Relaxed point defects in Ag2CdSiTe3Se (Cm)

Each is one defect in a periodic cell, named by the atoms that it adds and removes. Nearby atoms may have rearranged, and its site needn't be the most stable one. Unless it was free, the lattice is the bulk crystal's, which may come from another functional.

One Se vacancy (Ag16Cd8Se7Si8Te24), relaxed in r2SCAN+rVV10:
63
Lattice="-8.6488 -8.7677 -0.0243 -8.6488 8.7677 -0.0243 25.784 0 -12.3427" pbc="T T T"
Ag 17.034 -2.177 -12.307
Ag 17.034 2.177 -12.307
Ag 8.28 -1.364 -11.566
Ag 8.28 1.364 -11.566
Te 13.314 0 -11.091
Te 21.783 0 -11.053
Te 17.484 -4.625 -11.014
Te 17.484 4.625 -11.014
Se 12.708 -4.365 -10.813
Se 17.115 0 -10.791
Se 12.708 4.365 -10.813
Si 6.733 0 -9.872
Si 10.857 -4.34 -9.469
Si 10.857 4.34 -9.469
Cd 15.081 -4.389 -9.414
Si 15.255 0 -9.441
Cd 19.486 0 -9.39
Cd 15.081 4.389 -9.414
Cd 11.308 0 -9.192
Te 6.374 -1.893 -8.097
Te 6.374 1.893 -8.097
Te 6.404 -6.771 -7.914
Te 2.063 -2.431 -7.939
Te 10.673 -2.369 -7.871
Te 2.063 2.431 -7.939
Te 10.673 2.369 -7.871
Te 6.404 6.771 -7.914
Ag 8.356 -2.309 -6.254
Ag 4.252 -2.002 -6.257
Ag 4.252 2.002 -6.257
Ag 8.356 2.309 -6.254
Ag 4.192 -6.676 -6.184
Ag -0.113 -2.328 -6.201
Ag -0.113 2.328 -6.201
Ag 4.192 6.676 -6.184
Te 8.88 0 -4.791
Te 4.516 -4.336 -4.729
Te 0.204 0 -4.749
Te 4.516 4.336 -4.729
Se -0.243 -4.417 -4.61
Se -4.512 0 -4.579
Se -0.243 4.417 -4.61
Se 4.057 0 -4.507
Si -6.41 0 -3.266
Si -2.085 -4.364 -3.224
Cd 6.481 0 -3.211
Si -2.085 4.364 -3.224
Cd 2.091 -4.3 -3.145
Cd -2.187 0 -3.112
Si 2.182 0 -3.141
Cd 2.091 4.3 -3.145
Te -10.873 -2.388 -1.72
Te -6.567 -2.009 -1.726
Te -6.567 2.009 -1.726
Te -10.873 2.388 -1.72
Te -6.796 -6.831 -1.552
Te -2.036 -2.419 -1.606
Te -2.036 2.419 -1.606
Te -6.796 6.831 -1.552
Ag -13.163 -2.355 -0.164
Ag -13.163 2.355 -0.164
Ag -4.362 -2.351 -0.14
Ag -4.362 2.351 -0.14
